Relaxed crystal structures

GdFe6Ga6 (Immm), relaxed in r2SCAN:
{"group": "Immm", "cell": {"a": 5.017, "b": 8.584, "c": 8.633}, "sites": [["Gd", "2a", 0, 0, 0], ["Fe", "4h", 0, 0.2584, 0.5], ["Fe", "8k", 0.25, 0.25, 0.25], ["Ga", "4g", 0, 0.3354, 0], ["Ga", "4i", 0, 0, 0.3467], ["Ga", "4j", 0.5, 0, 0.1905]]}

GdFe6Al6 (Immm), relaxed in r2SCAN:
{"group": "Immm", "cell": {"a": 4.974, "b": 8.628, "c": 8.646}, "sites": [["Gd", "2a", 0, 0, 0], ["Fe", "4h", 0, 0.261, 0.5], ["Fe", "8k", 0.25, 0.25, 0.25], ["Al", "4g", 0, 0.3391, 0], ["Al", "4i", 0, 0, 0.3476], ["Al", "4j", 0.5, 0, 0.1976]]}

GdV2Fe4Ga6 (Immm), relaxed in r2SCAN:
{"group": "Immm", "cell": {"a": 5.118, "b": 8.691, "c": 8.778}, "sites": [["Gd", "2a", 0, 0, 0], ["V", "4h", 0, 0.2608, 0.5], ["Fe", "8k", 0.25, 0.25, 0.25], ["Ga", "4g", 0, 0.3358, 0], ["Ga", "4i", 0, 0, 0.3444], ["Ga", "4j", 0.5, 0, 0.1998]]}

GdFe4Ni2Ga6 (Immm), relaxed in r2SCAN:
{"group": "Immm", "cell": {"a": 5.008, "b": 8.505, "c": 8.702}, "sites": [["Gd", "2a", 0, 0, 0], ["Ni", "4h", 0, 0.2532, 0.5], ["Fe", "8k", 0.25, 0.25, 0.25], ["Ga", "4g", 0, 0.3423, 0], ["Ga", "4i", 0, 0, 0.3452], ["Ga", "4j", 0.5, 0, 0.1895]]}

GdFe4Zn2Al6 (Immm), relaxed in r2SCAN:
{"group": "Immm", "cell": {"a": 4.976, "b": 8.711, "c": 8.825}, "sites": [["Gd", "2a", 0, 0, 0], ["Zn", "4h", 0, 0.2753, 0.5], ["Fe", "8k", 0.25, 0.25, 0.25], ["Al", "4g", 0, 0.3421, 0], ["Al", "4i", 0, 0, 0.3422], ["Al", "4j", 0.5, 0, 0.2221]]}

GdFe4Be2Al6 (Immm), relaxed in r2SCAN:
{"group": "Immm", "cell": {"a": 4.893, "b": 8.614, "c": 8.543}, "sites": [["Gd", "2a", 0, 0, 0], ["Be", "4h", 0, 0.2648, 0.5], ["Fe", "8k", 0.25, 0.25, 0.25], ["Al", "4g", 0, 0.3394, 0], ["Al", "4i", 0, 0, 0.3449], ["Al", "4j", 0.5, 0, 0.2125]]}

GdFe4Ga2Al6 (Immm), relaxed in r2SCAN:
{"group": "Immm", "cell": {"a": 4.975, "b": 8.742, "c": 8.737}, "sites": [["Gd", "2a", 0, 0, 0], ["Ga", "4h", 0, 0.2807, 0.5], ["Fe", "8k", 0.25, 0.25, 0.25], ["Al", "4g", 0, 0.3433, 0], ["Al", "4i", 0, 0, 0.3426], ["Al", "4j", 0.5, 0, 0.225]]}

GdFe4Ga2Al6 (Immm), relaxed in PBE:
{"group": "Immm", "cell": {"a": 5.009, "b": 8.727, "c": 8.738}, "sites": [["Gd", "2a", 0, 0, 0], ["Ga", "4h", 0, 0.2808, 0.5], ["Fe", "8k", 0.25, 0.25, 0.25], ["Al", "4g", 0, 0.3424, 0], ["Al", "4i", 0, 0, 0.3413], ["Al", "4j", 0.5, 0, 0.225]]}
